Relaxed structures from a DFT study of H2S adsorbed on fluorinated bixbyite In2O3(111), with 3.4 bridging F per nm²

They can include metastable forms and reference structures, such as a clean host or a free molecule. Learned potentials proposed many of the starting structures, and made any amorphous part.

A slab (F12H2In48O66S), relaxed in r2SCAN+rVV10 with the first 43 atoms held:
129
Lattice="14.3236 0 0 -7.1618 12.4046 0 0 0 26" pbc="T T F"
F 4.151 0.143 5.001
F 12.12 3.526 5
F 5.206 8.733 5
F -0.077 6.39 5.285
F 1.662 9.144 5.285
F -1.592 9.274 5.285
O 3.451 6.006 5.653
O -3.689 6.41 5.653
O 0.231 12.391 5.653
O 8.844 3.03 5.839
O 5.36 3.228 5.839
O 7.274 6.145 5.839
O 10.521 0.148 5.889
O 2.026 3.216 5.889
O 8.93 9.039 5.889
In -1.907 5.341 6.19
In 3.485 8.084 6.189
In -1.586 11.382 6.19
In 3.672 1.929 6.34
In 7.034 1.99 6.258
In 10.812 2.217 6.339
In 9.079 5.097 6.258
In 5.365 5.315 6.258
In 6.994 8.256 6.339
In -0.003 8.269 6.433
In 1.715 5.209 6.535
In -3.512 8.311 6.535
In 1.789 11.287 6.535
In 0.351 2.24 6.654
In -5.401 10.977 6.654
In 5.042 11.591 6.654
O 1.878 0.639 6.799
O 12.827 1.309 6.797
O 6.772 10.455 6.797
O -0.246 4.362 7.107
O 3.502 10.012 7.106
O -3.265 10.432 7.107
O 5.278 0.785 7.202
O 11.001 4.179 7.202
O 5.2 7.438 7.201
O -1.668 7.31 7.318
O 1.661 7.307 7.317
O -0.001 10.191 7.318
O 7.317 2.252 8.324
O 5.458 4.942 8.325
O 8.724 5.21 8.332
O 10.555 1.846 8.536
O 3.478 2.341 8.533
O 7.447 8.219 8.536
O 1.933 4.874 8.706
O -3.913 8.289 8.706
O 1.973 11.64 8.713
O 0.294 2.022 8.833
O -5.564 11.137 8.834
O 5.252 11.647 8.838
In 12.541 1.351 9.147
In 6.876 10.186 9.149
In 2.059 0.867 9.153
In 5.413 1.296 9.201
In 10.498 4.053 9.209
In 5.57 7.062 9.204
In 0.002 4.141 9.31
In -3.583 10.333 9.309
In 3.563 10.327 9.333
In 7.165 4.134 9.368
In 8.759 1.204 9.461
In 3.826 4.218 9.454
In 1.789 6.925 9.477
In 8.9 6.984 9.465
In -2.061 7.4 9.469
In 0.28 10.486 9.48
O -0.298 6.25 9.786
O 1.898 9.019 9.826
O -1.609 9.535 9.779
O -1.923 3.396 9.928
O 5.181 9.04 9.922
O -3.263 12.374 9.931
O 6.873 0.065 10.103
O 10.846 5.934 10.129
O 3.771 6.407 10.107
O 5.602 3.043 10.377
O 8.891 3.319 10.382
O 6.999 6.033 10.381
O 1.66 0.965 11.298
O 12.66 0.96 11.289
O 7.16 10.476 11.299
O 9.125 0.826 11.469
O 0.259 3.929 11.515
O 3.334 4.064 11.456
O 9.031 7.478 11.466
O -3.888 10.215 11.514
O 3.622 10.644 11.562
O 1.505 6.941 11.809
O -1.862 7.637 11.828
O 0.368 10.265 11.777
In -0.346 6.035 11.97
In -1.759 9.703 11.961
In -1.698 3.066 12.093
In 2.084 9.057 12.056
In 5.373 9.376 12.083
In -3.672 12.349 12.099
In 7.161 12.402 12.166
In 7.296 0.037 12.276
In 3.525 6.028 12.3
In 10.653 6.349 12.322
In 10.865 0.191 12.422
In 1.899 2.922 12.444
In 8.748 9.295 12.445
In 8.966 2.957 12.461
In 5.238 3.158 12.455
In 7.287 6.279 12.462
O 3.849 8.076 12.717
O -2.014 5.061 12.75
O -1.788 11.633 12.758
O 7.057 2.117 12.869
O 8.971 5.05 12.876
O 5.481 5.218 12.876
O 3.667 1.839 13.011
O 10.899 2.261 12.995
O 6.937 8.303 13.019
F 0.058 1.885 13.326
F -5.557 11.411 13.328
F 5.505 11.546 13.346
F 2.198 4.74 13.644
F -4.131 8.137 13.643
F 1.972 12.029 13.733
H 1.748 10.554 14.533
S 1.445 9.219 14.709
H 2.702 8.871 15.039

A slab (F12H2In48O66S), relaxed in r2SCAN+rVV10 with the first 43 atoms held:
129
Lattice="14.3236 0 0 -7.1618 12.4046 0 0 0 26" pbc="T T F"
F 4.151 0.143 5.001
F 12.12 3.526 5
F 5.206 8.733 5
F -0.077 6.39 5.285
F 1.662 9.144 5.285
F -1.592 9.274 5.285
O 3.451 6.006 5.653
O -3.689 6.41 5.653
O 0.231 12.391 5.653
O 8.844 3.03 5.839
O 5.36 3.228 5.839
O 7.274 6.145 5.839
O 10.521 0.148 5.889
O 2.026 3.216 5.889
O 8.93 9.039 5.889
In -1.907 5.341 6.19
In 3.485 8.084 6.189
In -1.586 11.382 6.19
In 3.672 1.929 6.34
In 7.034 1.99 6.258
In 10.812 2.217 6.339
In 9.079 5.097 6.258
In 5.365 5.315 6.258
In 6.994 8.256 6.339
In -0.003 8.269 6.433
In 1.715 5.209 6.535
In -3.512 8.311 6.535
In 1.789 11.287 6.535
In 0.351 2.24 6.654
In -5.401 10.977 6.654
In 5.042 11.591 6.654
O 1.878 0.639 6.799
O 12.827 1.309 6.797
O 6.772 10.455 6.797
O -0.246 4.362 7.107
O 3.502 10.012 7.106
O -3.265 10.432 7.107
O 5.278 0.785 7.202
O 11.001 4.179 7.202
O 5.2 7.438 7.201
O -1.668 7.31 7.318
O 1.661 7.307 7.317
O -0.001 10.191 7.318
O 7.317 2.252 8.324
O 5.458 4.943 8.325
O 8.724 5.21 8.332
O 10.555 1.845 8.536
O 3.478 2.341 8.533
O 7.447 8.219 8.536
O 1.933 4.874 8.706
O -3.913 8.289 8.706
O 1.973 11.64 8.713
O 0.294 2.022 8.833
O -5.564 11.137 8.834
O 5.252 11.647 8.838
In 12.541 1.351 9.147
In 6.876 10.186 9.149
In 2.059 0.867 9.153
In 5.412 1.296 9.201
In 10.498 4.053 9.209
In 5.57 7.063 9.204
In 0.002 4.142 9.31
In -3.582 10.333 9.309
In 3.564 10.327 9.333
In 7.165 4.134 9.368
In 8.759 1.205 9.461
In 3.826 4.218 9.454
In 1.789 6.925 9.477
In 8.9 6.984 9.465
In -2.061 7.4 9.469
In 0.28 10.486 9.48
O -0.297 6.25 9.786
O 1.898 9.019 9.826
O -1.609 9.535 9.779
O -1.923 3.396 9.928
O 5.182 9.04 9.923
O -3.263 12.374 9.932
O 6.873 0.066 10.102
O 10.846 5.935 10.129
O 3.771 6.407 10.108
O 5.602 3.043 10.377
O 8.891 3.319 10.381
O 6.999 6.033 10.381
O 1.66 0.965 11.297
O 12.66 0.96 11.289
O 7.162 10.476 11.299
O 9.124 0.826 11.469
O 0.259 3.93 11.515
O 3.334 4.064 11.456
O 9.031 7.478 11.466
O -3.888 10.215 11.514
O 3.621 10.644 11.561
O 1.505 6.942 11.81
O -1.861 7.638 11.828
O 0.368 10.267 11.775
In -0.346 6.035 11.97
In -1.758 9.703 11.961
In -1.698 3.066 12.093
In 2.084 9.057 12.057
In 5.373 9.377 12.084
In -3.672 12.35 12.099
In 7.161 12.402 12.166
In 7.295 0.038 12.274
In 3.525 6.028 12.3
In 10.653 6.35 12.322
In 10.866 0.192 12.421
In 1.899 2.922 12.444
In 8.749 9.295 12.445
In 8.966 2.957 12.461
In 5.238 3.159 12.455
In 7.287 6.279 12.462
O 3.849 8.076 12.717
O -2.014 5.061 12.75
O -1.788 11.634 12.758
O 7.057 2.118 12.868
O 8.971 5.051 12.876
O 5.481 5.218 12.877
O 3.667 1.839 13.011
O 10.9 2.261 12.994
O 6.937 8.303 13.019
F 0.057 1.886 13.326
F -5.556 11.412 13.327
F 5.506 11.543 13.345
F 2.197 4.74 13.645
F -4.131 8.137 13.643
F 1.977 12.034 13.736
H 1.756 10.562 14.521
S 1.448 9.228 14.702
H 2.703 8.879 15.038

A slab (F12H2In48O66S), relaxed in r2SCAN+rVV10 with the first 43 atoms held:
129
Lattice="14.3236 0 0 -7.1618 12.4046 0 0 0 26" pbc="T T F"
F 4.151 0.143 5.001
F 12.12 3.526 5
F 5.206 8.733 5
F -0.077 6.39 5.285
F 1.662 9.144 5.285
F -1.592 9.274 5.285
O 3.451 6.006 5.653
O -3.689 6.41 5.653
O 0.231 12.391 5.653
O 8.844 3.03 5.839
O 5.36 3.228 5.839
O 7.274 6.145 5.839
O 10.521 0.148 5.889
O 2.026 3.216 5.889
O 8.93 9.039 5.889
In -1.907 5.341 6.19
In 3.485 8.084 6.189
In -1.586 11.382 6.19
In 3.672 1.929 6.34
In 7.034 1.99 6.258
In 10.812 2.217 6.339
In 9.079 5.097 6.258
In 5.365 5.315 6.258
In 6.994 8.256 6.339
In -0.003 8.269 6.433
In 1.715 5.209 6.535
In -3.512 8.311 6.535
In 1.789 11.287 6.535
In 0.351 2.24 6.654
In -5.401 10.977 6.654
In 5.042 11.591 6.654
O 1.878 0.639 6.799
O 12.827 1.309 6.797
O 6.772 10.455 6.797
O -0.246 4.362 7.107
O 3.502 10.012 7.106
O -3.265 10.432 7.107
O 5.278 0.785 7.202
O 11.001 4.179 7.202
O 5.2 7.438 7.201
O -1.668 7.31 7.318
O 1.661 7.307 7.317
O -0.001 10.191 7.318
O 7.31 2.257 8.325
O 5.445 4.952 8.332
O 8.711 5.212 8.325
O 10.552 1.843 8.534
O 3.478 2.341 8.536
O 7.444 8.219 8.536
O 1.935 4.873 8.706
O -3.911 8.294 8.713
O 1.969 11.643 8.706
O 0.292 2.018 8.834
O -5.556 11.13 8.838
O 5.259 11.651 8.832
In 2.059 0.863 9.149
In 6.878 10.186 9.146
In 5.418 1.292 9.206
In 12.538 1.351 9.153
In 10.49 4.041 9.201
In 5.561 7.066 9.208
In 0 4.136 9.306
In -3.568 10.328 9.335
In 3.569 10.338 9.308
In 7.157 4.139 9.368
In 8.753 1.205 9.457
In 3.821 4.216 9.465
In 1.781 6.922 9.467
In 8.896 6.984 9.462
In -2.064 7.407 9.479
In 0.264 10.493 9.478
O -0.296 6.246 9.774
O 1.893 9.024 9.786
O -1.602 9.539 9.828
O -1.928 3.394 9.933
O 5.177 9.042 9.926
O -3.265 12.373 9.923
O 6.886 0.063 10.11
O 10.829 5.92 10.104
O 3.757 6.428 10.128
O 5.594 3.046 10.381
O 8.882 3.331 10.378
O 6.999 6.041 10.381
O 1.664 0.966 11.299
O 12.652 0.958 11.297
O 7.156 10.486 11.288
O 9.13 0.857 11.46
O 0.254 3.931 11.511
O 3.326 4.086 11.466
O 9.043 7.489 11.471
O 3.626 10.666 11.513
O -3.874 10.217 11.56
O 1.473 6.977 11.829
O -1.915 7.592 11.778
O 0.393 10.234 11.815
In -0.365 6.028 11.95
In 2.107 9.09 11.967
In -1.702 3.052 12.1
In 5.351 9.403 12.091
In -1.727 9.679 12.063
In -3.652 12.368 12.086
In 14.32 0.003 12.165
In 7.335 0.036 12.308
In 3.494 6.053 12.321
In 10.64 6.302 12.275
In 10.839 0.185 12.444
In 1.895 2.93 12.444
In 8.718 9.316 12.419
In 8.964 2.958 12.456
In 5.238 3.171 12.463
In 7.276 6.287 12.461
O -1.765 11.697 12.703
O -2.019 5.044 12.766
O 3.782 8.131 12.751
O 7.059 2.138 12.877
O 8.96 5.054 12.87
O 5.46 5.244 12.876
O 3.658 1.858 13.016
O 10.893 2.26 13.01
O 6.91 8.309 12.991
F 0.049 1.893 13.325
F -5.595 11.405 13.341
F 5.495 11.514 13.325
F 2.168 4.762 13.642
F 1.96 11.934 13.643
F -4.256 8.12 13.737
H -2.91 8.736 14.539
H -1.17 7.897 14.739
S -1.616 9.166 14.766

A slab (F12H2In48O66S), relaxed in r2SCAN+rVV10 with the first 43 atoms held:
129
Lattice="14.3236 0 0 -7.1618 12.4046 0 0 0 26" pbc="T T F"
F 4.151 0.143 5.001
F 12.12 3.526 5
F 5.206 8.733 5
F -0.077 6.39 5.285
F 1.662 9.144 5.285
F -1.592 9.274 5.285
O 3.451 6.006 5.653
O -3.689 6.41 5.653
O 0.231 12.391 5.653
O 8.844 3.03 5.839
O 5.36 3.228 5.839
O 7.274 6.145 5.839
O 10.521 0.148 5.889
O 2.026 3.216 5.889
O 8.93 9.039 5.889
In -1.907 5.341 6.19
In 3.485 8.084 6.189
In -1.586 11.382 6.19
In 3.672 1.929 6.34
In 7.034 1.99 6.258
In 10.812 2.217 6.339
In 9.079 5.097 6.258
In 5.365 5.315 6.258
In 6.994 8.256 6.339
In -0.003 8.269 6.433
In 1.715 5.209 6.535
In -3.512 8.311 6.535
In 1.789 11.287 6.535
In 0.351 2.24 6.654
In -5.401 10.977 6.654
In 5.042 11.591 6.654
O 1.878 0.639 6.799
O 12.827 1.309 6.797
O 6.772 10.455 6.797
O -0.246 4.362 7.107
O 3.502 10.012 7.106
O -3.265 10.432 7.107
O 5.278 0.785 7.202
O 11.001 4.179 7.202
O 5.2 7.438 7.201
O -1.668 7.31 7.318
O 1.661 7.307 7.317
O -0.001 10.191 7.318
O 7.297 2.255 8.328
O 5.408 4.943 8.34
O 8.717 5.218 8.321
O 10.544 1.855 8.527
O 7.445 8.22 8.532
O 3.48 2.343 8.565
O 1.936 4.869 8.732
O -3.913 8.284 8.699
O 1.963 11.66 8.697
O 0.295 2.015 8.848
O -5.561 11.155 8.842
O 5.26 11.64 8.815
In 12.524 1.348 9.137
In 6.879 10.184 9.147
In 2.054 0.887 9.204
In 5.41 1.296 9.206
In 10.498 4.054 9.209
In 5.552 7.059 9.21
In 0.002 4.133 9.325
In 7.152 4.151 9.338
In -3.58 10.324 9.294
In 3.576 10.345 9.299
In 8.749 1.216 9.457
In 1.769 6.928 9.476
In 8.896 6.986 9.46
In -2.064 7.389 9.466
In 0.274 10.499 9.464
In 3.797 4.202 9.551
O -0.314 6.23 9.779
O 1.905 9.039 9.752
O -1.602 9.528 9.773
O -1.922 3.395 9.934
O 5.182 9.033 9.935
O -3.27 12.37 9.937
O 6.857 0.059 10.123
O 10.83 5.937 10.124
O 3.76 6.381 10.159
O 5.594 3.065 10.377
O 8.875 3.341 10.368
O 6.993 6.035 10.376
O 12.605 0.916 11.229
O 7.18 10.505 11.282
O 1.726 1.036 11.424
O 9.109 0.851 11.451
O 0.264 3.948 11.549
O 9.025 7.485 11.462
O -3.884 10.17 11.483
O 3.617 10.677 11.483
O 3.358 4.009 11.632
O 1.466 7.043 11.732
O -1.868 7.619 11.816
O 0.381 10.23 11.788
In 2.114 9.117 11.946
In -0.336 6.042 11.979
In -1.742 9.666 11.958
In -0.017 0.027 12.135
In -1.724 3.053 12.102
In 5.367 9.438 12.099
In -3.676 12.26 12.065
In 7.32 0.019 12.314
In 3.527 6.117 12.332
In 10.656 6.349 12.321
In 10.832 0.186 12.415
In 8.984 2.972 12.449
In 5.372 3.275 12.441
In 8.742 9.305 12.441
In 7.318 6.327 12.451
In 1.81 3.071 12.698
O -2.019 5.061 12.739
O 3.793 8.18 12.749
O -1.78 11.579 12.746
O 7.097 2.141 12.888
O 8.973 5.066 12.872
O 5.502 5.313 12.896
O 4.055 1.693 13.028
O 10.879 2.249 12.999
O 6.924 8.338 13.006
F -0.328 1.805 13.288
F -5.52 11.401 13.307
F 5.489 11.472 13.289
F 2.128 5.219 13.634
F -4.136 8.145 13.633
F 1.94 11.905 13.614
H 3.789 1.675 13.972
S 1.943 2.442 15.07
H 2.658 3.546 15.354
